Relaxed structures from a DFT study of Ca on Zn's site at the coherent twin boundary on (111) in ZnTe (F-43m)

They can include metastable forms and reference structures, such as a clean host or a free molecule. Learned potentials proposed many of the starting structures, and made any amorphous part.

A guest at one site (CaTe120Zn119), relaxed in r2SCAN:
240
Lattice="12.9704 -7.4884 0 0 14.9769 0 0 0 35.3345" pbc="T T T"
Te 6.475 -3.739 2.62
Te 10.769 -3.721 2.567
Te 0.001 0 2.614
Te 4.323 0 2.614
Te 8.638 0.007 2.62
Te 2.162 3.743 2.614
Te 10.82 3.749 2.62
Te 6.526 3.767 2.567
Te -0.001 7.477 2.62
Te 4.325 7.477 2.62
Te 8.657 7.495 2.62
Te 2.162 11.186 2.567
Zn 12.925 -4.966 3.427
Zn 4.37 2.523 3.427
Zn 2.162 13.675 3.427
Zn 8.638 -4.986 3.499
Zn 6.481 -1.245 3.512
Zn 10.799 -1.243 3.499
Zn 8.657 2.503 3.499
Zn 2.162 6.235 3.512
Zn 6.496 6.246 3.499
Zn 10.813 6.243 3.512
Zn 0.001 9.973 3.499
Zn 4.323 9.973 3.499
Te 12.733 -4.855 6.048
Te 4.562 2.634 6.048
Te 2.162 13.454 6.048
Te 10.766 -1.214 6.149
Te 12.963 2.441 6.149
Te 8.698 2.517 6.149
Te 6.529 6.274 6.149
Te 4.332 9.93 6.149
Te 8.596 10.005 6.149
Te 6.474 -1.241 6.163
Te 2.162 6.227 6.163
Te 10.821 6.247 6.163
Zn 12.92 -2.432 7.047
Zn 6.567 1.26 7.047
Zn 12.941 4.916 7.047
Zn 4.375 5.056 7.047
Zn 10.728 8.749 7.047
Zn 4.354 12.404 7.047
Zn 8.634 -2.488 7.051
Ca 2.162 1.248 7.087
Zn 10.809 1.248 7.059
Zn 8.661 5 7.051
Zn 2.162 8.721 7.051
Zn 6.485 8.736 7.059
Te 10.805 -6.236 9.709
Te 8.645 -2.495 9.709
Te 12.965 -2.496 9.709
Te 10.809 1.248 9.715
Te 6.489 1.252 9.709
Te 4.329 4.993 9.709
Te 8.649 4.993 9.709
Te 2.162 8.734 9.709
Te 6.485 8.736 9.715
Te 0.002 12.475 9.709
Te 4.321 12.475 9.709
Te 2.162 1.248 10.045
Zn 8.645 -4.99 10.602
Zn 6.484 -1.248 10.596
Zn 10.805 -1.247 10.602
Zn 8.649 2.498 10.602
Zn 2.162 6.239 10.596
Zn 6.488 6.241 10.602
Zn 10.81 6.241 10.596
Zn 0.001 9.981 10.602
Zn 4.323 9.981 10.602
Zn 12.92 -4.963 10.679
Zn 4.374 2.525 10.679
Zn 2.162 13.671 10.679
Te 8.643 -4.987 13.249
Te 6.482 -1.246 13.243
Te 10.802 -1.247 13.249
Te 8.652 2.501 13.249
Te 2.162 6.237 13.243
Te 6.492 6.242 13.249
Te 10.812 6.242 13.243
Te 0.002 9.978 13.249
Te 4.321 9.978 13.249
Te 12.939 -4.974 13.312
Te 4.355 2.514 13.312
Te 2.162 13.693 13.312
Zn 4.326 -0.002 14.142
Zn 8.643 0.005 14.127
Zn 12.968 -0.006 14.127
Zn 2.162 3.747 14.142
Zn 10.815 3.745 14.127
Zn 4.326 7.482 14.127
Zn 8.651 7.493 14.127
Zn 12.968 7.487 14.142
Zn 6.479 11.234 14.127
Zn 10.781 -3.729 14.167
Zn 6.513 3.76 14.167
Zn 2.162 11.201 14.167
Te 6.482 -3.743 16.775
Te 10.796 -3.737 16.804
Te 4.326 -0.001 16.788
Te 8.645 0.002 16.775
Te 2.162 3.747 16.788
Te 10.812 3.745 16.775
Te 6.498 3.751 16.804
Te -0.001 7.485 16.775
Te 4.324 7.485 16.775
Te 8.649 7.49 16.775
Te 12.968 7.487 16.788
Te 2.162 11.218 16.804
Zn 10.806 -6.24 17.665
Zn 8.634 -2.489 17.669
Zn 12.969 -2.495 17.665
Zn 2.162 1.248 17.662
Zn 6.487 1.249 17.665
Zn 10.809 1.248 17.655
Zn 4.325 4.994 17.665
Zn 8.66 5 17.669
Zn 2.162 8.722 17.669
Zn 6.485 8.736 17.655
Zn 0 12.478 17.665
Zn 4.324 12.478 17.665
Te 10.808 -6.24 20.309
Te 4.324 -2.497 20.309
Te 8.642 -2.493 20.312
Te 2.162 1.248 20.307
Te 6.486 1.248 20.309
Te 10.809 1.248 20.301
Te -0.001 4.993 20.309
Te 4.324 4.993 20.309
Te 8.652 4.995 20.312
Te 2.162 8.73 20.312
Te 6.485 8.736 20.301
Te 0 12.48 20.309
Zn 8.645 -4.992 21.185
Zn 2.162 -1.249 21.185
Zn 6.482 -1.246 21.192
Zn 10.807 -1.247 21.185
Zn -0.001 2.496 21.185
Zn 4.324 2.496 21.185
Zn 8.649 2.497 21.185
Zn 2.162 6.237 21.192
Zn 6.487 6.242 21.185
Zn 10.812 6.242 21.192
Zn 0 9.983 21.185
Zn 4.324 9.983 21.185
Te 8.646 -4.992 23.829
Te 2.162 -1.249 23.829
Te 6.484 -1.248 23.834
Te 10.808 -1.248 23.829
Te -0.001 2.497 23.829
Te 4.324 2.497 23.829
Te 8.648 2.496 23.829
Te 2.162 6.239 23.834
Te 6.486 6.241 23.829
Te 10.81 6.241 23.834
Te 0 9.984 23.829
Te 4.324 9.984 23.829
Zn 6.485 -3.745 24.715
Zn 10.808 -3.744 24.715
Zn 0.002 0.001 24.714
Zn 4.322 0.001 24.714
Zn 8.647 0.001 24.715
Zn 2.162 3.742 24.714
Zn 6.486 3.745 24.715
Zn 10.809 3.743 24.715
Zn -0.001 7.488 24.715
Zn 4.325 7.488 24.715
Zn 8.646 7.489 24.715
Zn 2.162 11.232 24.715
Te 6.485 -3.745 27.369
Te 10.808 -3.744 27.37
Te 0.002 0.001 27.367
Te 4.322 0.001 27.367
Te 8.648 0.001 27.369
Te 2.162 3.742 27.367
Te 6.486 3.745 27.37
Te 10.809 3.744 27.369
Te 0 7.489 27.369
Te 4.325 7.489 27.369
Te 8.647 7.489 27.369
Te 2.162 11.232 27.37
Zn 6.484 -1.247 28.246
Zn 2.162 6.238 28.246
Zn 10.811 6.241 28.246
Zn 8.647 -4.992 28.254
Zn 2.162 -1.248 28.253
Zn 10.809 -1.247 28.254
Zn 0 2.496 28.253
Zn 4.324 2.496 28.253
Zn 8.648 2.496 28.254
Zn 6.486 6.241 28.254
Zn 0 9.984 28.254
Zn 4.324 9.984 28.254
Te 8.646 -4.992 30.897
Te 2.162 -1.248 30.896
Te 6.481 -1.245 30.887
Te 10.808 -1.247 30.897
Te 0.001 2.496 30.896
Te 4.323 2.496 30.896
Te 8.649 2.497 30.897
Te 2.162 6.235 30.887
Te 6.487 6.242 30.897
Te 10.813 6.243 30.887
Te 0 9.983 30.897
Te 4.324 9.983 30.897
Zn 10.809 -6.241 31.772
Zn 4.324 -2.496 31.772
Zn 8.64 -2.492 31.765
Zn 2.162 1.248 31.777
Zn 6.486 1.248 31.772
Zn 10.809 1.248 31.781
Zn 0.001 4.993 31.772
Zn 4.324 4.993 31.772
Zn 8.655 4.997 31.765
Zn 2.162 8.728 31.765
Zn 6.486 8.737 31.781
Zn 0 12.481 31.772
Te 10.81 -6.238 34.416
Te 8.629 -2.485 34.407
Te 12.969 -2.498 34.416
Te 2.162 1.248 34.424
Te 10.809 1.248 34.429
Te 6.485 1.25 34.416
Te 4.325 4.99 34.416
Te 8.666 5.003 34.407
Te 2.162 8.715 34.407
Te 6.485 8.737 34.429
Te 0.003 12.48 34.416
Te 4.321 12.48 34.416
Zn 10.789 -3.733 35.266
Zn -0.001 -0.001 35.302
Zn 4.325 -0.001 35.302
Zn 8.643 0.005 35.306
Zn 12.969 -0.006 35.306
Zn 2.162 3.746 35.302
Zn 10.815 3.746 35.306
Zn 6.506 3.756 35.266
Zn 4.326 7.482 35.306
Zn 8.652 7.493 35.306
Zn 2.162 11.209 35.266
Zn 6.479 11.234 35.306

A guest at one site (CaTe120Zn119), relaxed in r2SCAN:
240
Lattice="12.9704 -7.4884 0 0 14.9769 0 0 0 35.3345" pbc="T T T"
Te 10.801 -3.738 2.609
Te 0.002 0.001 2.617
Te 4.323 0.004 2.627
Te 8.645 0.001 2.617
Te 12.96 0.003 2.609
Te 2.166 3.741 2.627
Te 6.481 3.741 2.627
Te 10.816 3.751 2.609
Te 4.323 7.486 2.617
Te 8.657 7.491 2.609
Te 2.164 11.222 2.609
Te 6.483 11.222 2.609
Zn 8.647 -4.993 3.495
Zn 12.959 -4.985 3.482
Zn 6.484 -1.262 3.482
Zn 10.805 -1.246 3.503
Zn 4.324 2.496 3.537
Zn 8.658 2.503 3.482
Zn 2.15 6.246 3.482
Zn 6.497 6.246 3.482
Zn 10.812 6.242 3.503
Zn 0 9.984 3.495
Zn 4.323 9.98 3.503
Zn 2.163 13.715 3.482
Te 8.647 -4.993 6.14
Te 12.944 -4.979 6.122
Te 6.486 -1.278 6.122
Te 8.673 2.51 6.122
Te 2.137 6.255 6.122
Te 6.511 6.255 6.122
Te 0 9.984 6.14
Te 2.161 13.699 6.122
Te 10.804 -1.246 6.151
Te 4.323 2.495 6.197
Te 10.814 6.243 6.151
Te 4.324 9.978 6.151
Zn 8.649 -2.504 7.041
Zn 12.965 -2.493 7.04
Zn 2.109 1.217 6.971
Zn 6.538 1.217 6.971
Zn 10.816 1.25 7.04
Zn 8.653 4.995 7.04
Zn 12.969 4.985 7.041
Zn 4.324 5.052 6.97
Zn 2.157 8.741 7.041
Zn 6.491 8.741 7.041
Zn 10.802 8.738 7.041
Zn 4.324 12.473 7.04
Te 1.886 1.088 9.593
Te 6.762 1.088 9.593
Te 4.324 5.313 9.592
Te 4.324 -2.488 9.7
Te 8.69 -2.537 9.698
Te 10.866 1.231 9.698
Te 0.008 4.988 9.699
Te 8.64 4.988 9.699
Te 12.928 4.952 9.698
Te 10.753 8.72 9.698
Te 2.148 8.793 9.698
Te 6.5 8.793 9.699
Ca 4.324 2.497 10.504
Zn 8.647 -4.992 10.615
Zn 12.88 -4.993 10.598
Zn 6.531 -1.327 10.598
Zn 10.819 -1.254 10.593
Zn 8.738 2.495 10.598
Zn 10.799 6.235 10.593
Zn 2.116 6.319 10.598
Zn 6.531 6.319 10.598
Zn 0 9.985 10.615
Zn 4.324 9.995 10.593
Zn 2.116 13.65 10.598
Te 12.967 -4.99 13.244
Te 6.485 -1.253 13.244
Te 10.81 -1.249 13.24
Te 8.651 2.499 13.244
Te 2.158 6.242 13.244
Te 6.49 6.242 13.244
Te 10.808 6.24 13.24
Te 4.324 9.986 13.24
Te 2.163 13.724 13.244
Te 8.647 -4.992 13.256
Te 0 9.984 13.256
Te 4.324 2.496 13.486
Zn 10.809 -3.742 14.134
Zn -0.001 -0.001 14.124
Zn 8.649 -0.001 14.124
Zn 12.969 -0.001 14.134
Zn 10.809 3.746 14.134
Zn 4.324 7.49 14.124
Zn 8.65 7.487 14.134
Zn 2.164 11.231 14.134
Zn 6.484 11.231 14.134
Zn 4.324 -0.039 14.19
Zn 2.129 3.763 14.19
Zn 6.518 3.763 14.19
Te 10.806 -3.74 16.781
Te 0.001 0.001 16.772
Te 4.324 -0.028 16.826
Te 8.646 0.001 16.772
Te 12.965 0 16.781
Te 10.812 3.748 16.781
Te 2.138 3.758 16.826
Te 6.509 3.758 16.826
Te 4.324 7.487 16.772
Te 8.652 7.489 16.781
Te 2.164 11.228 16.781
Te 6.483 11.228 16.781
Zn 10.812 -6.237 17.659
Zn 8.642 -2.495 17.659
Zn 12.95 -2.485 17.69
Zn 2.159 1.246 17.667
Zn 6.488 1.246 17.667
Zn 10.805 1.251 17.659
Zn 4.324 4.995 17.667
Zn 8.667 5.004 17.69
Zn 2.16 8.732 17.659
Zn 6.486 8.732 17.659
Zn 0.005 12.482 17.659
Zn 4.323 12.457 17.69
Te 10.811 -6.239 20.306
Te 8.645 -2.495 20.306
Te 12.961 -2.491 20.329
Te 2.16 1.247 20.314
Te 6.487 1.247 20.314
Te 10.807 1.25 20.306
Te 4.324 4.995 20.314
Te 8.656 4.998 20.329
Te 2.162 8.734 20.306
Te 6.486 8.734 20.306
Te 0.002 12.482 20.306
Te 4.324 12.47 20.329
Zn 8.647 -4.992 21.185
Zn 2.161 -1.249 21.193
Zn 6.486 -1.249 21.193
Zn 10.799 -1.243 21.197
Zn -0.001 2.496 21.193
Zn 4.324 2.496 21.189
Zn 8.648 2.496 21.193
Zn 2.161 6.242 21.193
Zn 6.486 6.242 21.193
Zn 10.818 6.246 21.197
Zn 0 9.985 21.185
Zn 4.324 9.974 21.197
Te 8.647 -4.992 23.832
Te 2.161 -1.248 23.838
Te 6.485 -1.248 23.838
Te 10.805 -1.246 23.84
Te -0.001 2.496 23.838
Te 4.323 2.496 23.834
Te 8.647 2.496 23.838
Te 2.161 6.241 23.838
Te 6.485 6.241 23.838
Te 10.812 6.243 23.84
Te 0 9.985 23.832
Te 4.323 9.98 23.84
Zn 6.485 -3.745 24.72
Zn 10.807 -3.744 24.72
Zn 0.002 0.001 24.726
Zn 4.323 0 24.72
Zn 8.644 0.001 24.726
Zn 2.162 3.744 24.72
Zn 6.485 3.744 24.72
Zn 10.81 3.745 24.72
Zn -0.001 7.489 24.72
Zn 4.323 7.486 24.726
Zn 8.647 7.489 24.72
Zn 2.161 11.232 24.72
Te 6.485 -3.744 27.375
Te 10.808 -3.744 27.375
Te 0 0 27.379
Te 4.323 0.001 27.375
Te 8.646 0 27.379
Te 2.162 3.744 27.375
Te 6.485 3.744 27.375
Te 10.809 3.744 27.375
Te 0 7.489 27.375
Te 4.323 7.488 27.379
Te 8.647 7.489 27.375
Te 2.161 11.233 27.375
Zn 8.647 -4.992 28.259
Zn 2.163 -1.248 28.259
Zn 6.484 -1.248 28.259
Zn 10.809 -1.248 28.259
Zn 0 2.497 28.259
Zn 4.323 2.496 28.26
Zn 8.646 2.497 28.259
Zn 2.161 6.24 28.259
Zn 6.486 6.24 28.259
Zn 10.808 6.24 28.259
Zn 0 9.985 28.259
Zn 4.323 9.986 28.259
Te 8.647 -4.992 30.901
Te 2.162 -1.247 30.902
Te 6.484 -1.247 30.902
Te 10.81 -1.249 30.903
Te 0.001 2.496 30.902
Te 4.323 2.496 30.904
Te 8.645 2.496 30.902
Te 2.162 6.239 30.902
Te 6.485 6.239 30.902
Te 10.807 6.24 30.903
Te 0 9.985 30.901
Te 4.323 9.986 30.903
Zn 10.809 -6.24 31.778
Zn 4.323 -2.494 31.784
Zn 8.646 -2.495 31.778
Zn 2.162 1.248 31.783
Zn 6.485 1.248 31.783
Zn 10.808 1.248 31.778
Zn 0.001 4.992 31.784
Zn 4.323 4.992 31.783
Zn 8.645 4.992 31.784
Zn 2.162 8.736 31.778
Zn 6.485 8.736 31.778
Zn 0 12.481 31.778
Te 10.811 -6.239 34.423
Te 4.323 -2.493 34.429
Te 8.644 -2.495 34.423
Te 2.162 1.248 34.429
Te 6.484 1.248 34.429
Te 10.806 1.25 34.423
Te 0.002 4.991 34.429
Te 4.323 4.992 34.429
Te 8.644 4.991 34.429
Te 2.161 8.733 34.423
Te 6.485 8.733 34.423
Te 0.003 12.482 34.423
Zn 10.806 -3.741 35.3
Zn 0 0 35.306
Zn 4.323 0.004 35.314
Zn 8.647 0 35.306
Zn 12.966 0.001 35.299
Zn 2.165 3.742 35.314
Zn 6.482 3.742 35.314
Zn 10.811 3.747 35.3
Zn 4.323 7.489 35.306
Zn 8.651 7.489 35.3
Zn 2.163 11.228 35.3
Zn 6.484 11.228 35.3

A guest at one site (CaTe120Zn119), relaxed in r2SCAN:
240
Lattice="12.9704 -7.4884 0 0 14.9769 0 0 0 35.3345" pbc="T T T"
Te 4.323 -0.287 2.515
Te 1.914 3.887 2.515
Te 6.732 3.887 2.515
Te 10.758 -3.725 2.621
Te 0.007 0.005 2.63
Te 8.639 0.005 2.63
Te 12.928 0.033 2.62
Te 10.858 3.763 2.62
Te 4.323 7.479 2.63
Te 8.689 7.521 2.62
Te 2.153 11.18 2.621
Te 6.493 11.18 2.621
Zn 8.647 -4.993 3.523
Zn 12.888 -4.987 3.514
Zn 6.522 -1.322 3.515
Zn 10.797 -1.242 3.519
Ca 4.323 2.495 3.512
Zn 8.729 2.502 3.514
Zn 10.82 6.247 3.519
Zn 2.116 6.309 3.514
Zn 6.53 6.309 3.514
Zn 0 9.984 3.523
Zn 4.323 9.971 3.519
Zn 2.125 13.656 3.514
Te 8.647 -4.992 6.168
Te 2.161 -1.249 6.166
Te 6.486 -1.249 6.166
Te 10.808 -1.248 6.167
Te -0.001 2.495 6.166
Te 8.648 2.495 6.166
Te 2.162 6.241 6.166
Te 6.485 6.241 6.166
Te 10.81 6.241 6.167
Te 0 9.984 6.168
Te 4.323 9.983 6.167
Te 4.323 2.496 6.466
Zn 10.808 -6.239 7.057
Zn 8.646 -2.498 7.057
Zn 2.119 1.223 7.134
Zn 6.528 1.224 7.133
Zn 10.809 1.25 7.057
Zn -0.001 4.993 7.058
Zn 4.324 5.042 7.134
Zn 8.648 4.993 7.058
Zn 2.16 8.736 7.057
Zn 6.487 8.736 7.057
Zn 0.001 12.479 7.057
Zn 4.324 12.479 7.058
Te 4.324 -2.494 9.718
Te 8.65 -2.499 9.715
Te 10.813 1.246 9.715
Te 0.003 4.99 9.718
Te 8.645 4.99 9.717
Te 12.968 4.989 9.715
Te 2.162 8.74 9.715
Te 6.486 8.74 9.715
Te 10.806 8.735 9.715
Te 2.138 1.234 9.776
Te 6.51 1.233 9.776
Te 4.324 5.02 9.776
Zn 8.647 -4.993 10.602
Zn 12.951 -4.988 10.625
Zn 6.491 -1.268 10.625
Zn 10.811 -1.25 10.601
Zn 4.324 2.496 10.601
Zn 8.667 2.5 10.625
Zn 10.807 6.239 10.601
Zn 2.148 6.254 10.625
Zn 6.5 6.254 10.625
Zn 0.001 9.984 10.602
Zn 4.324 9.986 10.601
Zn 2.157 13.709 10.625
Te 8.648 -4.993 13.247
Te 10.808 -1.247 13.247
Te 10.811 6.241 13.247
Te 0.001 9.984 13.247
Te 4.324 9.982 13.247
Te 12.964 -4.988 13.264
Te 6.486 -1.256 13.264
Te 4.324 2.496 13.252
Te 8.655 2.5 13.264
Te 2.155 6.244 13.264
Te 6.493 6.244 13.264
Te 2.163 13.72 13.264
Zn 10.803 -3.74 14.136
Zn 0 -0.001 14.131
Zn 4.324 0 14.133
Zn 8.648 -0.001 14.132
Zn 12.964 0.003 14.136
Zn 2.163 3.744 14.133
Zn 6.486 3.744 14.133
Zn 10.816 3.749 14.136
Zn 4.324 7.489 14.131
Zn 8.655 7.492 14.136
Zn 2.163 11.224 14.136
Zn 6.486 11.224 14.136
Te 10.806 -3.743 16.779
Te 0.001 0 16.777
Te 4.324 0 16.778
Te 8.648 0 16.777
Te 12.968 0.001 16.779
Te 2.162 3.744 16.778
Te 6.486 3.744 16.778
Te 10.812 3.746 16.779
Te 4.324 7.488 16.777
Te 8.65 7.49 16.779
Te 2.162 11.229 16.779
Te 6.486 11.229 16.779
Zn 10.811 -6.239 17.658
Zn 4.324 -2.498 17.655
Zn 8.645 -2.496 17.658
Zn 2.162 1.248 17.656
Zn 6.486 1.248 17.656
Zn 10.807 1.249 17.658
Zn -0.001 4.993 17.655
Zn 4.324 4.992 17.656
Zn 8.648 4.993 17.655
Zn 2.162 8.734 17.658
Zn 6.486 8.734 17.658
Zn 0.003 12.481 17.658
Te 10.81 -6.24 20.302
Te 4.324 -2.497 20.299
Te 8.647 -2.496 20.302
Te 2.162 1.248 20.301
Te 6.486 1.248 20.301
Te 10.809 1.249 20.302
Te 0 4.993 20.299
Te 4.324 4.992 20.301
Te 8.648 4.993 20.299
Te 2.162 8.736 20.302
Te 6.486 8.736 20.302
Te 0.001 12.481 20.302
Zn 8.648 -4.992 21.18
Zn 2.164 -1.248 21.179
Zn 6.484 -1.248 21.179
Zn 10.809 -1.248 21.18
Zn 0.001 2.497 21.179
Zn 4.324 2.496 21.179
Zn 8.647 2.497 21.179
Zn 2.161 6.239 21.179
Zn 6.487 6.239 21.179
Zn 10.809 6.24 21.18
Zn 0.001 9.985 21.18
Zn 4.324 9.985 21.18
Te 8.647 -4.992 23.824
Te 2.164 -1.249 23.823
Te 6.484 -1.249 23.823
Te 10.809 -1.248 23.824
Te 0 2.498 23.823
Te 4.324 2.496 23.823
Te 8.647 2.498 23.823
Te 2.16 6.24 23.823
Te 6.487 6.24 23.823
Te 10.809 6.241 23.824
Te 0 9.985 23.824
Te 4.324 9.985 23.824
Zn 6.486 -3.745 24.709
Zn 10.808 -3.744 24.709
Zn 0.002 0.001 24.701
Zn 4.324 0.001 24.709
Zn 8.645 0.001 24.701
Zn 2.162 3.744 24.709
Zn 6.485 3.744 24.709
Zn 10.81 3.744 24.709
Zn 0 7.489 24.709
Zn 4.324 7.487 24.701
Zn 8.647 7.489 24.709
Zn 2.161 11.232 24.709
Te 6.486 -3.745 27.364
Te 10.807 -3.743 27.364
Te 0.005 0.003 27.354
Te 4.323 0.001 27.363
Te 8.642 0.003 27.354
Te 2.162 3.744 27.363
Te 6.485 3.744 27.363
Te 10.81 3.745 27.364
Te -0.001 7.49 27.364
Te 4.323 7.483 27.353
Te 8.648 7.49 27.364
Te 2.161 11.232 27.364
Zn 2.161 -1.247 28.244
Zn 6.486 -1.247 28.244
Zn 10.801 -1.243 28.236
Zn 0 2.496 28.244
Zn 4.324 2.497 28.249
Zn 8.647 2.496 28.244
Zn 2.162 6.241 28.244
Zn 6.485 6.241 28.244
Zn 10.816 6.245 28.236
Zn 4.324 9.976 28.236
Zn 8.647 -4.992 28.252
Zn 0 9.985 28.252
Te 8.647 -4.992 30.898
Te 2.164 -1.248 30.886
Te 6.482 -1.248 30.886
Te 10.789 -1.237 30.876
Te 0 2.499 30.886
Te 4.323 2.497 30.894
Te 8.646 2.499 30.886
Te 2.16 6.239 30.886
Te 6.486 6.239 30.886
Te 10.827 6.252 30.876
Te 0 9.985 30.898
Te 4.323 9.963 30.876
Zn 12.949 -2.484 31.734
Zn 8.667 5.005 31.734
Zn 4.323 12.457 31.734
Zn 10.813 -6.235 31.775
Zn 8.64 -2.494 31.775
Zn 2.16 1.248 31.771
Zn 6.486 1.248 31.772
Zn 10.804 1.253 31.775
Zn 4.323 4.994 31.772
Zn 2.159 8.731 31.775
Zn 6.487 8.731 31.775
Zn 0.006 12.482 31.775
Te 10.817 -6.233 34.423
Te 8.636 -2.492 34.424
Te 12.928 -2.472 34.369
Te 2.162 1.249 34.418
Te 6.484 1.249 34.418
Te 10.799 1.255 34.424
Te 4.323 4.991 34.418
Te 8.688 5.017 34.369
Te 2.159 8.726 34.424
Te 6.487 8.726 34.424
Te 4.323 12.433 34.369
Te 0.01 12.485 34.424
Zn 4.323 -0.055 35.229
Zn 2.113 3.773 35.23
Zn 6.533 3.773 35.23
Zn 10.799 -3.738 35.305
Zn 0.003 0.002 35.313
Zn 8.643 0.002 35.314
Zn 12.96 0.005 35.305
Zn 10.817 3.751 35.305
Zn 4.323 7.485 35.314
Zn 8.657 7.493 35.305
Zn 2.162 11.222 35.305
Zn 6.484 11.222 35.305
